Relaxed structures: P21/c Sr2B2O5(001) on Pnma BaCu2S2(100)

2 cells of Sr2B2O5(001) on 2 of BaCu2S2(100), with [100] along [010]; the film is strained by +3.7% and −3.3% in the plane and −0.2% along its normal. The learned potential PET-MAD placed the film on the substrate, for up to three pairs of terminations. DFT then relaxed up to 6 Å on each side of the interface, with the rest of the substrate held and the rest of the film rigid, and the same atoms of each slab alone.

The interface (32 B, 20 Ba, 40 Cu, 80 O, 40 S and 32 Sr atoms), relaxed in r2SCAN+rVV10:
244
Lattice="8.0061 0 0 0 10.3203 0 0 0 60.48" pbc="T T F"
S 2.999 4.749 7.62
S 7.002 4.749 7.62
Ba 0.996 6.804 8.317
Ba 4.999 6.804 8.317
Ba 3.003 1.928 8.641
Ba 7.006 1.928 8.641
S 0.999 9.922 9.178
S 5.003 9.922 9.178
Cu 2.989 4.747 9.935
Cu 6.992 4.747 9.935
Cu 3.001 9.119 10.082
Cu 7.004 9.119 10.082
S 1.002 3.42 10.617
S 5.005 3.42 10.617
S 3.002 6.901 10.891
S 7.005 6.901 10.891
Cu 1.001 1.106 11.227
Cu 5.004 1.106 11.227
Cu 0.989 5.642 11.497
Cu 4.992 5.642 11.497
S 3.002 0.397 12.158
S 7.005 0.397 12.158
Ba 1 8.5 12.901
Ba 5.003 8.5 12.901
Ba 3.002 3.335 13.097
Ba 7.005 3.335 13.097
S 1.001 5.578 13.859
S 5.004 5.578 13.859
Cu 3.002 0.453 14.55
Cu 7.005 0.453 14.55
Cu 3.002 6.324 14.792
Cu 7.005 6.324 14.792
S 1.001 1.728 15.126
S 5.004 1.728 15.126
S 3.002 8.592 15.482
S 7.005 8.592 15.482
Cu 1.001 3.996 15.816
Cu 5.004 3.996 15.816
Cu 1.001 9.867 16.057
Cu 5.004 9.867 16.057
S 3.002 4.742 16.748
S 7.005 4.742 16.748
Ba 1.001 6.986 17.511
Ba 5.004 6.986 17.511
Ba 3.002 1.825 17.691
Ba 7.005 1.825 17.691
S 1.001 9.902 18.453
S 5.004 9.902 18.453
Cu 3.002 4.707 19.145
Cu 7.005 4.707 19.145
Cu 3.002 9.156 19.386
Cu 7.005 9.156 19.386
S 1.001 3.432 19.72
S 5.004 3.432 19.72
S 3.002 6.888 20.076
S 7.005 6.888 20.076
Cu 1.001 1.164 20.41
Cu 5.004 1.164 20.41
Cu 1.001 5.613 20.652
Cu 5.004 5.613 20.652
S 3.002 0.418 21.343
S 7.005 0.418 21.343
Ba 1.001 8.495 22.105
Ba 5.004 8.495 22.105
Ba 3.002 3.335 22.285
Ba 7.005 3.335 22.285
S 1.001 5.578 23.048
S 5.004 5.578 23.048
Cu 3.002 0.453 23.739
Cu 7.005 0.453 23.739
Cu 3.002 6.324 23.98
Cu 7.005 6.324 23.98
S 1.001 1.728 24.314
S 5.004 1.728 24.314
S 3.002 8.592 24.67
S 7.005 8.592 24.67
Cu 1.002 3.969 24.993
Cu 5.002 3.969 24.991
Cu 1.001 9.867 25.273
Cu 5.003 9.861 25.256
S 3.005 4.719 25.895
S 7.002 4.716 25.893
Ba 1.01 6.928 26.624
Ba 5.002 6.923 26.64
Ba 2.998 1.849 26.867
Ba 7.001 1.845 26.869
S 1.006 9.927 27.746
S 5.019 9.923 27.755
Cu 7.019 9.021 28.248
Cu 6.995 4.663 28.342
Cu 3.008 9.065 28.292
Cu 2.996 4.671 28.384
S 0.993 3.394 28.844
S 4.981 3.374 28.92
S 3.032 6.941 29.125
S 7.005 6.883 29.135
Cu 4.953 1.188 29.501
Cu 0.974 1.286 29.54
Cu 1.05 6.028 29.639
Cu 5.011 5.968 29.751
O 4.801 0.237 31.213
O 0.791 0.261 31.161
Sr 6.79 3.785 31.514
O 1.063 5.325 31.499
Sr 6.765 8.929 31.497
Sr 2.809 3.593 31.625
O 4.741 5.291 31.693
Sr 2.728 8.857 31.766
B 4.468 1.138 32.203
O 4.919 7.658 32.196
B 0.429 1.017 32.264
O 0.596 2.337 32.416
B 0.473 6.166 32.385
B 4.446 6.408 32.405
O 0.588 7.512 32.433
O 5.081 2.296 32.477
O 3.259 0.854 32.902
O 7.788 0.195 33.235
O 7.634 5.424 33.264
O 3.488 6.412 33.451
O 2.847 4.169 34.016
B 2.78 0.388 34.187
B 2.756 5.499 34.252
O 2.666 9.355 34.255
B 6.976 0.384 34.403
B 6.851 5.543 34.44
Sr 0.709 3.15 34.829
O 6.378 9.562 34.822
O 6.434 4.359 34.935
Sr 0.591 8.148 34.868
O 6.906 1.528 35.095
Sr 4.652 2.761 35.056
O 6.654 6.708 35.077
Sr 4.575 8.006 35.118
O 2.486 1.275 35.152
O 2.027 6.089 35.23
O 0.664 3.772 37.181
O 0.664 8.932 37.181
Sr 6.424 0.221 37.269
Sr 6.424 5.381 37.269
O 4.293 4.091 37.436
O 4.293 9.251 37.436
O 4.559 1.754 37.456
O 4.559 6.914 37.456
Sr 2.365 0.463 37.6
Sr 2.365 5.623 37.6
B 4.107 2.896 38.022
B 4.107 8.056 38.022
B 0.113 3.018 38.169
B 0.113 8.178 38.169
O 0.199 1.676 38.298
O 0.199 6.836 38.298
O 7.337 3.795 39.096
O 7.337 8.955 39.096
O 3.317 2.674 39.19
O 3.317 7.834 39.19
O 2.453 4.793 39.993
O 2.453 9.953 39.993
B 2.538 3.451 40.121
B 2.538 8.611 40.121
B 6.547 3.572 40.265
B 6.547 8.732 40.265
Sr 0.283 0.845 40.69
Sr 0.283 6.005 40.69
O 6.357 2.377 40.848
O 6.098 4.714 40.834
O 6.357 7.537 40.848
O 6.098 9.874 40.834
Sr 4.231 1.089 41.022
Sr 4.231 6.249 41.022
O 1.988 2.694 41.109
O 1.988 7.854 41.109
O 0.253 0.111 43.059
O 0.253 5.272 43.059
Sr 6.084 3.672 43.158
Sr 6.084 8.832 43.158
O 3.873 4.975 43.275
O 3.873 10.135 43.275
O 4.269 2.137 43.384
O 4.269 7.297 43.384
Sr 2.001 3.424 43.477
Sr 2.001 8.584 43.477
B 3.757 0.996 43.907
B 3.757 6.156 43.907
B 7.75 0.869 44.063
B 7.75 6.029 44.063
O 7.898 2.204 44.206
O 7.898 7.364 44.206
O 6.939 0.108 44.982
O 6.939 5.268 44.982
O 2.975 1.2 45.082
O 2.975 6.361 45.082
O 2.023 4.261 45.857
O 2.023 9.421 45.857
B 2.167 0.436 46.002
B 2.167 5.597 46.002
B 6.162 0.31 46.16
B 6.162 5.47 46.16
Sr 7.919 3.041 46.59
Sr 7.919 8.202 46.59
O 5.652 4.329 46.682
O 5.652 9.489 46.682
O 6.047 1.491 46.792
O 6.047 6.651 46.792
Sr 3.839 2.792 46.903
Sr 3.839 7.953 46.903
O 1.656 1.191 47.006
O 1.656 6.352 47.006
O 7.891 3.803 48.946
O 7.891 8.963 48.946
Sr 5.728 0.226 49.043
Sr 5.728 5.386 49.043
O 3.854 1.737 49.14
O 3.854 6.897 49.14
Sr 1.643 0.417 49.363
O 3.602 4.08 49.363
Sr 1.643 5.578 49.363
O 3.602 9.241 49.363
B 3.395 2.827 49.802
B 3.395 7.987 49.802
B 7.404 3.037 49.961
B 7.404 8.197 49.961
O 7.559 1.694 50.074
O 7.559 6.854 50.074
O 2.556 2.493 50.901
O 6.639 3.792 50.916
O 2.556 7.653 50.901
O 6.639 8.953 50.916
O 1.597 4.541 51.782
O 1.597 9.701 51.782
B 1.758 3.195 51.904
B 1.758 8.355 51.904
B 5.739 3.414 52.011
B 5.739 8.575 52.011
O 5.458 2.12 52.201
O 5.458 7.28 52.201
Sr 7.468 0.714 52.365
Sr 7.468 5.874 52.365
Sr 3.47 0.839 52.579
Sr 3.47 5.999 52.579
O 5.332 4.473 52.733
O 5.332 9.633 52.733
O 1.327 2.364 52.869
O 1.327 7.524 52.869

The strained slab of P21/c Sr2B2O5(001) alone (32 B, 80 O and 32 Sr atoms), relaxed in r2SCAN+rVV10:
144
Lattice="8.0061 0 0 0 10.3203 0 0 0 34.56" pbc="T T F"
O 0.943 4.957 6.506
O 0.943 10.117 6.507
O 4.94 1.896 6.654
O 4.94 7.056 6.654
Sr 6.796 3.429 6.793
Sr 6.795 8.589 6.793
Sr 2.799 3.295 7.006
Sr 2.798 8.455 7.006
O 4.802 4.699 7.175
O 4.802 9.859 7.175
B 4.526 0.835 7.372
B 4.526 5.995 7.372
B 0.503 0.627 7.47
B 0.504 5.787 7.47
O 0.658 1.974 7.592
O 0.658 7.134 7.592
O 3.62 1.212 8.459
O 7.719 5.081 8.474
O 3.62 6.372 8.46
O 7.719 10.241 8.474
O 2.718 4.266 9.296
O 2.718 9.426 9.296
B 2.857 0.452 9.411
B 2.857 5.612 9.411
B 6.874 0.251 9.57
B 6.874 5.411 9.57
O 6.663 1.504 10.013
Sr 0.62 2.999 10.009
O 6.663 6.664 10.013
Sr 0.62 8.159 10.009
O 6.417 4.317 10.228
O 6.417 9.477 10.228
Sr 4.542 2.812 10.319
Sr 4.542 7.972 10.319
O 2.358 1.213 10.423
O 2.358 6.373 10.423
O 0.662 3.779 12.369
O 0.662 8.939 12.369
Sr 6.422 0.228 12.457
Sr 6.422 5.388 12.457
O 4.556 1.761 12.645
O 4.29 4.098 12.624
O 4.556 6.921 12.645
O 4.29 9.258 12.624
Sr 2.362 0.47 12.789
Sr 2.362 5.63 12.789
B 4.104 2.903 13.211
B 4.104 8.063 13.211
B 0.111 3.025 13.357
B 0.111 8.185 13.357
O 0.196 1.683 13.487
O 0.196 6.843 13.487
O 7.334 3.801 14.284
O 7.334 8.962 14.284
O 3.314 2.681 14.379
O 3.314 7.841 14.379
O 2.45 4.8 15.181
O 2.45 9.96 15.181
B 2.535 3.458 15.31
B 2.535 8.618 15.31
B 6.544 3.579 15.453
B 6.544 8.739 15.453
Sr 0.281 0.852 15.878
Sr 0.281 6.012 15.878
O 6.355 2.383 16.037
O 6.095 4.721 16.023
O 6.355 7.544 16.037
O 6.095 9.881 16.023
Sr 4.229 1.095 16.21
Sr 4.229 6.256 16.21
O 1.986 2.701 16.297
O 1.986 7.861 16.297
O 0.25 0.118 18.248
O 0.25 5.278 18.248
Sr 6.082 3.679 18.346
Sr 6.082 8.839 18.346
O 3.871 4.982 18.464
O 3.871 10.142 18.464
O 4.266 2.144 18.573
O 4.266 7.304 18.573
Sr 1.999 3.431 18.665
Sr 1.999 8.591 18.665
B 3.755 1.003 19.095
B 3.755 6.163 19.095
B 7.747 0.876 19.252
B 7.747 6.036 19.252
O 7.896 2.211 19.395
O 7.896 7.371 19.395
O 6.937 0.115 20.17
O 6.937 5.275 20.17
O 2.973 1.207 20.271
O 2.973 6.367 20.271
O 2.021 4.268 21.046
O 2.021 9.428 21.046
B 2.164 0.443 21.19
B 2.164 5.604 21.19
B 6.16 0.317 21.348
B 6.16 5.477 21.348
Sr 7.917 3.048 21.778
Sr 7.917 8.209 21.778
O 5.649 4.336 21.87
O 5.649 9.496 21.87
O 6.044 1.498 21.981
O 6.044 6.658 21.981
Sr 3.837 2.799 22.092
Sr 3.837 7.96 22.092
O 1.653 1.198 22.195
O 1.653 6.359 22.195
O 7.889 3.81 24.134
O 7.889 8.97 24.134
Sr 5.726 0.233 24.231
Sr 5.726 5.393 24.231
O 3.852 1.744 24.328
O 3.852 6.904 24.328
Sr 1.641 0.424 24.552
O 3.599 4.087 24.552
Sr 1.641 5.585 24.552
O 3.599 9.248 24.552
B 3.393 2.833 24.99
B 3.393 7.994 24.99
B 7.402 3.044 25.15
B 7.402 8.204 25.15
O 7.556 1.701 25.262
O 7.556 6.861 25.262
O 2.553 2.5 26.089
O 6.637 3.799 26.104
O 2.553 7.66 26.089
O 6.637 8.96 26.104
O 1.594 4.548 26.971
O 1.594 9.708 26.971
B 1.755 3.202 27.093
B 1.755 8.362 27.093
B 5.736 3.421 27.2
B 5.736 8.581 27.2
O 5.455 2.127 27.39
O 5.455 7.287 27.39
Sr 7.465 0.721 27.554
Sr 7.465 5.881 27.554
Sr 3.467 0.846 27.768
Sr 3.467 6.006 27.768
O 5.33 4.48 27.922
O 5.33 9.64 27.922
O 1.325 2.371 28.057
O 1.325 7.531 28.057

The interface (32 B, 20 Ba, 40 Cu, 80 O, 40 S and 32 Sr atoms), relaxed in r2SCAN+rVV10:
244
Lattice="8.0061 0 0 0 10.3203 0 0 0 60.48" pbc="T T F"
Cu 3 0.571 7.782
Cu 7.003 0.571 7.782
S 1 1.627 8.013
S 5.003 1.627 8.013
Cu 2.996 6.444 8.189
Cu 6.999 6.444 8.189
S 3.004 8.588 8.384
S 7.007 8.588 8.384
Cu 1.001 3.749 8.798
Cu 5.004 3.749 8.798
Cu 1.001 9.752 8.957
Cu 5.004 9.752 8.957
S 3.003 4.676 9.449
S 7.006 4.676 9.449
Ba 0.996 6.991 10.519
Ba 4.999 6.991 10.519
Ba 3.001 1.757 10.636
Ba 7.005 1.757 10.636
S 1 9.885 11.416
S 5.003 9.885 11.416
Cu 3.001 4.66 12.076
Cu 7.004 4.66 12.076
Cu 3.001 9.134 12.312
Cu 7.004 9.134 12.312
S 1.001 3.432 12.633
S 5.004 3.432 12.633
S 3.002 6.888 12.989
S 7.005 6.888 12.989
Cu 1.001 1.164 13.323
Cu 5.004 1.164 13.323
Cu 1.001 5.613 13.565
Cu 5.004 5.613 13.565
S 3.002 0.418 14.256
S 7.005 0.418 14.256
Ba 1.001 8.495 15.018
Ba 5.004 8.495 15.018
Ba 3.002 3.335 15.199
Ba 7.005 3.335 15.199
S 1.001 5.578 15.961
S 5.004 5.578 15.961
Cu 3.002 0.453 16.652
Cu 7.005 0.453 16.652
Cu 3.002 6.324 16.893
Cu 7.005 6.324 16.893
S 1.001 1.728 17.227
S 5.004 1.728 17.227
S 3.002 8.592 17.584
S 7.005 8.592 17.584
Cu 1.001 3.996 17.918
Cu 5.004 3.996 17.918
Cu 1.001 9.867 18.159
Cu 5.004 9.867 18.159
S 3.002 4.742 18.85
S 7.005 4.742 18.85
Ba 1.001 6.986 19.613
Ba 5.004 6.986 19.613
Ba 3.002 1.825 19.793
Ba 7.005 1.825 19.793
S 1.001 9.902 20.555
S 5.004 9.902 20.555
Cu 3.002 4.707 21.246
Cu 7.005 4.707 21.246
Cu 3.002 9.156 21.488
Cu 7.005 9.156 21.488
S 1.001 3.432 21.822
S 5.004 3.432 21.822
S 3.002 6.888 22.178
S 7.005 6.888 22.178
Cu 1.001 1.164 22.512
Cu 5.004 1.164 22.512
Cu 1.001 5.613 22.753
Cu 5.004 5.613 22.753
S 3.002 0.418 23.445
S 7.005 0.418 23.445
Ba 0.99 8.487 24.18
Ba 5.006 8.49 24.183
Ba 3.009 3.336 24.383
Ba 7.011 3.343 24.395
S 1.02 5.554 25.177
S 5.009 5.57 25.208
Cu 2.953 0.445 25.808
Cu 6.984 0.468 25.817
Cu 2.994 6.352 25.987
Cu 7.05 6.286 26.109
S 0.998 1.784 26.387
S 4.994 1.771 26.374
S 2.97 8.569 26.704
S 7.016 8.57 26.688
Cu 1.069 4.034 27.209
Cu 4.996 4.011 27.182
Cu 4.975 9.902 27.221
Cu 0.936 9.889 27.251
S 7.057 4.788 28.161
S 3.053 4.709 28.308
Ba 5.068 7.043 28.65
Ba 2.957 1.716 28.924
Ba 1.082 7.031 28.922
Ba 6.91 1.831 29.011
S 4.948 9.861 29.511
S 0.926 9.969 29.551
O 0.554 2.798 30.982
O 5.208 2.609 31.075
O 5.937 7.175 31.236
O 1.261 5.783 31.399
Sr 2.988 4.039 31.548
Sr 6.99 4.581 31.493
Sr 7.027 9.369 31.674
Sr 3.114 9.631 31.766
O 2.332 1.581 31.933
B 1.026 1.935 31.907
O 1.271 8.122 31.929
B 4.999 1.886 32.21
B 5.046 6.75 32.166
B 0.928 6.858 32.17
O 4.772 5.439 32.339
O 5.236 0.577 32.451
O 0.193 1.409 32.967
O 4.4 7.715 33.008
O 4.441 2.665 33.293
O 0.054 6.528 33.252
O 7.361 3.545 33.785
B 7.479 2.202 33.945
B 3.511 7.553 34.147
O 7.296 8.675 34.123
B 7.342 7.326 34.203
B 3.462 2.37 34.275
O 3.048 8.743 34.608
O 2.814 3.488 34.706
Sr 5.142 4.737 34.677
O 3.264 6.386 34.774
Sr 5.266 10.039 34.753
O 3.334 1.197 34.927
O 7.058 1.493 35.033
Sr 1.044 5.013 35.005
Sr 1.135 10.22 34.961
O 6.785 6.552 35.171
O 5.221 4.053 37.033
O 5.221 9.213 37.033
Sr 2.974 2.443 37.121
Sr 2.974 7.604 37.121
O 1.109 0.91 37.309
O 0.843 3.733 37.288
O 1.109 6.071 37.309
O 0.843 8.894 37.288
Sr 6.921 2.201 37.453
Sr 6.921 7.362 37.453
B 0.657 4.928 37.875
B 0.657 10.088 37.875
B 4.669 4.807 38.021
B 4.669 9.967 38.021
O 4.755 0.988 38.151
O 4.755 6.149 38.151
O 3.887 4.03 38.948
O 3.887 9.19 38.948
O 7.873 5.15 39.043
O 7.873 10.31 39.043
O 7.009 3.031 39.845
O 7.009 8.191 39.845
B 7.094 4.373 39.974
B 7.094 9.533 39.974
B 3.097 4.253 40.117
B 3.097 9.413 40.117
Sr 4.839 1.819 40.542
Sr 4.839 6.98 40.542
O 2.908 0.288 40.701
O 2.648 3.111 40.687
O 2.908 5.448 40.701
O 2.648 8.271 40.687
Sr 0.781 1.576 40.874
Sr 0.781 6.736 40.874
O 6.545 5.13 40.961
O 6.545 10.29 40.961
O 4.809 2.553 42.912
O 4.809 7.713 42.912
Sr 2.635 4.152 43.01
Sr 2.635 9.312 43.01
O 0.424 2.849 43.128
O 0.424 8.009 43.128
O 0.819 0.527 43.237
O 0.819 5.688 43.237
Sr 6.558 4.4 43.329
Sr 6.558 9.56 43.329
B 0.307 1.668 43.759
B 0.307 6.828 43.759
B 4.3 1.795 43.916
B 4.3 6.955 43.916
O 4.449 0.46 44.059
O 4.449 5.62 44.059
O 3.49 2.556 44.834
O 3.49 7.716 44.834
O 7.532 1.464 44.935
O 7.532 6.624 44.935
O 6.58 3.563 45.71
O 6.58 8.723 45.71
B 6.723 2.228 45.854
B 6.723 7.388 45.854
B 2.712 2.354 46.012
B 2.712 7.514 46.012
Sr 4.469 4.783 46.442
Sr 4.469 9.943 46.442
O 2.202 3.495 46.534
O 2.202 8.656 46.534
O 2.597 1.173 46.645
O 2.597 6.333 46.645
Sr 0.389 5.032 46.756
Sr 0.389 10.192 46.756
O 6.212 1.473 46.859
O 6.212 6.633 46.859
O 4.441 4.021 48.798
O 4.441 9.181 48.798
Sr 2.278 2.438 48.895
Sr 2.278 7.599 48.895
O 0.405 0.927 48.992
O 0.405 6.087 48.992
Sr 6.2 2.247 49.216
O 0.152 3.744 49.216
Sr 6.2 7.407 49.216
O 0.152 8.904 49.216
B 7.951 4.998 49.654
B 7.951 10.158 49.654
B 3.955 4.787 49.814
B 3.955 9.948 49.814
O 4.109 0.97 49.927
O 4.109 6.13 49.927
O 7.112 0.171 50.753
O 3.189 4.032 50.768
O 7.112 5.331 50.753
O 3.189 9.192 50.768
O 6.153 3.284 51.635
O 6.153 8.444 51.635
B 6.314 4.63 51.757
B 6.314 9.79 51.757
B 2.289 4.41 51.864
B 2.289 9.57 51.864
O 2.008 0.544 52.054
O 2.008 5.705 52.054
Sr 4.018 1.95 52.218
Sr 4.018 7.111 52.218
Sr 0.02 1.825 52.432
Sr 0.02 6.985 52.432
O 1.882 3.351 52.586
O 1.882 8.511 52.586
O 5.883 0.3 52.721
O 5.883 5.46 52.721

The interface (32 B, 20 Ba, 40 Cu, 80 O, 40 S and 32 Sr atoms), relaxed in r2SCAN+rVV10:
244
Lattice="8.0061 0 0 0 10.3203 0 0 0 60.48" pbc="T T F"
Ba 2.999 3.756 7.499
Ba 7.002 3.756 7.499
S 1 5.883 7.971
S 5.003 5.883 7.971
Cu 3 6.907 8.35
Cu 7.003 6.907 8.35
Cu 3.002 0.653 8.908
Cu 7.005 0.653 8.908
S 0.999 1.858 8.978
S 5.002 1.858 8.978
S 3.005 8.803 9.539
S 7.008 8.803 9.539
Cu 0.998 4.135 9.883
Cu 5.001 4.135 9.883
Cu 1.003 9.844 10.124
Cu 5.006 9.844 10.124
S 3.001 4.71 10.838
S 7.004 4.71 10.838
Ba 0.999 7.029 11.42
Ba 5.002 7.029 11.42
Ba 3.001 1.825 11.818
Ba 7.004 1.825 11.818
S 1.001 9.932 12.512
S 5.004 9.932 12.512
Cu 3.002 4.707 13.167
Cu 7.005 4.707 13.167
Cu 3.002 9.156 13.408
Cu 7.005 9.156 13.408
S 1.001 3.432 13.743
S 5.004 3.432 13.743
S 3.002 6.888 14.099
S 7.005 6.888 14.099
Cu 1.001 1.164 14.433
Cu 5.004 1.164 14.433
Cu 1.001 5.613 14.674
Cu 5.004 5.613 14.674
S 3.002 0.418 15.365
S 7.005 0.418 15.365
Ba 1.001 8.495 16.128
Ba 5.004 8.495 16.128
Ba 3.002 3.335 16.308
Ba 7.005 3.335 16.308
S 1.001 5.578 17.07
S 5.004 5.578 17.07
Cu 3.002 0.453 17.761
Cu 7.005 0.453 17.761
Cu 3.002 6.324 18.003
Cu 7.005 6.324 18.003
S 1.001 1.728 18.337
S 5.004 1.728 18.337
S 3.002 8.592 18.693
S 7.005 8.592 18.693
Cu 1.001 3.996 19.027
Cu 5.004 3.996 19.027
Cu 1.001 9.867 19.268
Cu 5.004 9.867 19.268
S 3.002 4.742 19.96
S 7.005 4.742 19.96
Ba 1.001 6.986 20.722
Ba 5.004 6.986 20.722
Ba 3.002 1.825 20.902
Ba 7.005 1.825 20.902
S 1.001 9.902 21.664
S 5.004 9.902 21.664
Cu 3.002 4.707 22.356
Cu 7.005 4.707 22.356
Cu 3.002 9.156 22.597
Cu 7.005 9.156 22.597
S 1.001 3.432 22.931
S 5.004 3.432 22.931
S 3.002 6.888 23.287
S 7.005 6.888 23.287
Cu 1.001 1.164 23.621
Cu 5.004 1.164 23.621
Cu 1.001 5.613 23.863
Cu 5.004 5.613 23.863
S 3 0.411 24.49
S 7.008 0.415 24.494
Ba 0.998 8.546 25.143
Ba 5.007 8.552 25.157
Ba 2.998 3.262 25.739
Ba 7.01 3.26 25.749
S 1.006 5.643 26.202
S 4.998 5.642 26.198
Cu 2.998 0.301 26.912
Cu 7.009 0.297 26.941
Cu 2.998 6.461 26.872
Cu 7.01 6.452 26.851
S 5 1.299 27.404
S 1.006 1.292 27.456
S 3.002 8.386 28.221
S 7 8.382 28.162
Cu 0.998 9.484 28.166
Cu 4.999 9.513 28.192
Cu 5.003 3.003 28.826
Cu 1.017 2.975 28.907
S 7.006 3.943 29.048
S 3.017 3.962 29.102
Ba 0.989 6.191 29.426
Ba 5.026 6.226 29.365
O 5.071 0.399 31.54
Sr 2.865 9.34 31.537
O 0.974 7.626 31.595
O 1.116 2.284 31.847
O 5.213 5.542 31.751
Sr 6.94 3.678 32.011
Sr 2.884 3.817 32.026
Sr 6.844 9.09 32
O 0.885 5.295 32.075
B 0.591 6.574 32.382
B 4.621 1.181 32.539
O 4.618 7.766 32.481
O 0.883 10.286 32.477
B 0.638 1.279 32.596
B 4.585 6.411 32.581
O 4.841 2.502 32.751
O 3.742 0.463 33.449
O 7.753 6.941 33.478
O 7.708 1.733 33.604
O 3.792 5.732 33.555
O 6.877 4.824 34.328
B 6.971 6.168 34.431
O 6.686 9.996 34.361
B 6.869 1.01 34.51
B 2.937 0.847 34.56
B 2.916 6.018 34.641
O 2.738 2.127 34.928
Sr 4.637 8.748 35.029
Sr 4.731 3.616 35.062
O 2.695 7.253 35.119
O 2.463 4.897 35.245
Sr 0.604 8.611 35.322
O 2.497 10.114 35.294
Sr 0.612 3.375 35.382
O 6.418 6.944 35.401
O 6.371 1.789 35.505
O 4.733 4.37 37.409
O 4.733 9.531 37.409
Sr 2.486 0.819 37.497
Sr 2.486 5.98 37.497
O 0.621 2.353 37.684
O 0.355 4.69 37.664
O 0.621 7.513 37.684
O 0.355 9.85 37.664
Sr 6.433 1.061 37.828
Sr 6.433 6.221 37.828
B 0.169 3.495 38.25
B 0.169 8.655 38.25
B 4.181 3.616 38.397
B 4.181 8.776 38.397
O 4.267 2.275 38.526
O 4.267 7.435 38.526
O 3.399 4.393 39.324
O 3.399 9.553 39.324
O 7.385 3.273 39.418
O 7.385 8.433 39.418
O 6.521 0.232 40.221
O 6.521 5.392 40.221
B 6.606 4.05 40.349
B 6.606 9.21 40.349
B 2.609 4.17 40.493
B 2.609 9.331 40.493
Sr 4.351 1.444 40.918
Sr 4.351 6.604 40.918
O 2.16 0.152 41.062
O 2.42 2.975 41.076
O 2.16 5.312 41.062
O 2.42 8.135 41.076
Sr 0.293 1.687 41.25
Sr 0.293 6.847 41.25
O 6.057 3.293 41.337
O 6.057 8.453 41.337
O 4.321 0.71 43.287
O 4.321 5.87 43.287
Sr 2.147 4.271 43.386
Sr 2.147 9.431 43.386
O 7.942 0.414 43.503
O 7.942 5.574 43.503
O 0.331 2.735 43.612
O 0.331 7.896 43.612
Sr 6.07 4.023 43.705
Sr 6.07 9.183 43.705
B 7.825 1.595 44.135
B 7.825 6.755 44.135
B 3.812 1.468 44.291
B 3.812 6.628 44.291
O 3.961 2.803 44.434
O 3.961 7.963 44.434
O 3.002 0.707 45.21
O 3.002 5.867 45.21
O 7.044 1.799 45.31
O 7.044 6.959 45.31
O 6.092 4.86 46.085
O 6.092 10.02 46.085
B 6.235 1.035 46.23
B 6.235 6.195 46.23
B 2.224 0.909 46.388
B 2.224 6.069 46.388
Sr 3.981 3.64 46.818
Sr 3.981 8.8 46.818
O 1.714 4.928 46.91
O 1.714 10.088 46.91
O 2.109 2.09 47.02
O 2.109 7.25 47.02
Sr 7.907 3.391 47.131
Sr 7.907 8.551 47.131
O 5.724 1.79 47.234
O 5.724 6.95 47.234
O 3.953 4.402 49.174
O 3.953 9.562 49.174
Sr 1.79 0.825 49.271
Sr 1.79 5.985 49.271
O 7.923 2.336 49.368
O 7.923 7.496 49.368
Sr 5.712 1.016 49.591
O 7.67 4.679 49.591
Sr 5.712 6.176 49.591
O 7.67 9.839 49.591
B 7.463 3.425 50.03
B 7.463 8.585 50.03
B 3.467 3.636 50.189
B 3.467 8.796 50.189
O 3.621 2.293 50.302
O 3.621 7.453 50.302
O 6.624 3.092 51.129
O 2.701 4.391 51.144
O 6.624 8.252 51.129
O 2.701 9.551 51.144
O 5.665 5.139 52.011
O 5.665 10.3 52.011
B 5.826 3.793 52.132
B 5.826 8.954 52.132
B 1.801 4.013 52.239
B 1.801 9.173 52.239
O 1.52 2.719 52.43
O 1.52 7.879 52.43
Sr 3.53 1.312 52.593
Sr 3.53 6.473 52.593
Sr 7.538 1.438 52.807
Sr 7.538 6.598 52.807
O 1.394 5.072 52.961
O 1.394 10.232 52.961
O 5.395 2.963 53.097
O 5.395 8.123 53.097
